Relaxed crystal structures

KHCO3 (P21/c), relaxed in r2SCAN+rVV10:
{"group": "P2_1/c", "cell": {"a": 3.62, "b": 5.572, "c": 14.984, "beta": 105.48}, "sites": [["K", "4e", 0.0364, 0.0363, 0.166], ["H", "4e", 0.4818, 0.6948, 0.014], ["C", "4e", 0.3761, 0.5266, 0.1182], ["O", "4e", 0.2816, 0.5473, 0.1923], ["O", "4e", 0.4213, 0.7328, 0.0748], ["O", "4e", 0.4321, 0.1703, 0.5816]]}

K2Ge(OH)6 (R-3), relaxed in r2SCAN+rVV10:
{"group": "R-3", "cell": {"a": 6.323, "c": 12.267}, "sites": [["K", "6c", 0, 0, 0.2879], ["Ge", "3a", 0, 0, 0], ["O", "18f", 0.0546, 0.4708, 0.7551], ["H", "18f", 0.0193, 0.5778, 0.7991]]}

CsK(OH)2 (I4/mcm), relaxed in r2SCAN+rVV10:
{"group": "I4/mcm", "cell": {"a": 7.226, "c": 7.474}, "sites": [["Cs", "4a", 0, 0, 0.25], ["K", "4b", 0, 0.5, 0.25], ["O", "8h", 0.1791, 0.6791, 0], ["H", "8h", 0.2733, 0.7733, 0]]}

CsK(OH)2 (P21), relaxed in r2SCAN+rVV10:
{"group": "P2_1", "cell": {"a": 8.503, "b": 4.016, "c": 5.953, "beta": 111.27}, "sites": [["K", "2a", 0.1736, 0.25, 0.2008], ["Cs", "2a", 0.6837, 0.2559, 0.2304], ["O", "2a", 0.9745, 0.7309, 0.2844], ["O", "2a", 0.4204, 0.7678, 0.298], ["H", "2a", 0.9874, 0.8751, 0.4206], ["H", "2a", 0.4755, 0.6203, 0.4333]]}

KCaSiO3(OH) (P21), relaxed in r2SCAN+rVV10:
{"group": "P2_1", "cell": {"a": 5.523, "b": 7.417, "c": 5.587, "beta": 119.01}, "sites": [["K", "2a", 0.1447, 0, 0.2806], ["Ca", "2a", 0.495, 0.2478, 0.0062], ["H", "2a", 0.4612, 0.7315, 0.4618], ["Si", "2a", 0.179, 0.4893, 0.3716], ["O", "2a", 0.1557, 0.9989, 0.7873], ["O", "2a", 0.3092, 0.6722, 0.2896], ["O", "2a", 0.3031, 0.323, 0.2753], ["O", "2a", 0.3137, 0.4941, 0.7027]]}

NaCaSiO3(OH) (P21), relaxed in r2SCAN+rVV10:
{"group": "P2_1", "cell": {"a": 5.379, "b": 7.012, "c": 5.428, "beta": 116.38}, "sites": [["Na", "2a", 0.1384, 0, 0.2576], ["Ca", "2a", 0.4964, 0.2487, 0.0068], ["H", "2a", 0.4613, 0.7326, 0.4646], ["Si", "2a", 0.1558, 0.4889, 0.374], ["O", "2a", 0.1772, 0.9981, 0.8008], ["O", "2a", 0.2883, 0.6858, 0.2945], ["O", "2a", 0.2874, 0.3069, 0.288], ["O", "2a", 0.2652, 0.4958, 0.7047]]}

RbK(OH)2 (I4/m), relaxed in r2SCAN+rVV10:
{"group": "I4/m", "cell": {"a": 6.64, "c": 7.417}, "sites": [["Rb", "4e", 0, 0, 0.2138], ["K", "4d", 0, 0.5, 0.25], ["O", "8h", 0.2271, 0.3135, 0], ["H", "8h", 0.2762, 0.6317, 0]]}

RbK(OH)2 (P21), relaxed in r2SCAN+rVV10:
{"group": "P2_1", "cell": {"a": 8.036, "b": 4.021, "c": 5.68, "beta": 111}, "sites": [["K", "2a", 0.1784, 0.25, 0.215], ["Rb", "2a", 0.682, 0.2531, 0.2266], ["O", "2a", 0.9605, 0.7326, 0.2902], ["O", "2a", 0.4377, 0.7677, 0.2979], ["H", "2a", 0.9856, 0.8879, 0.43], ["H", "2a", 0.4809, 0.6097, 0.4368]]}
